Relaxed crystal structures

Pd2MnSn (P4/mmm), relaxed in PBE:
{"group": "P4/mmm", "cell": {"a": 3.334, "c": 6.074}, "sites": [["Pd", "2h", 0.5, 0.5, 0.236], ["Mn", "1a", 0, 0, 0], ["Sn", "1b", 0, 0, 0.5]]}
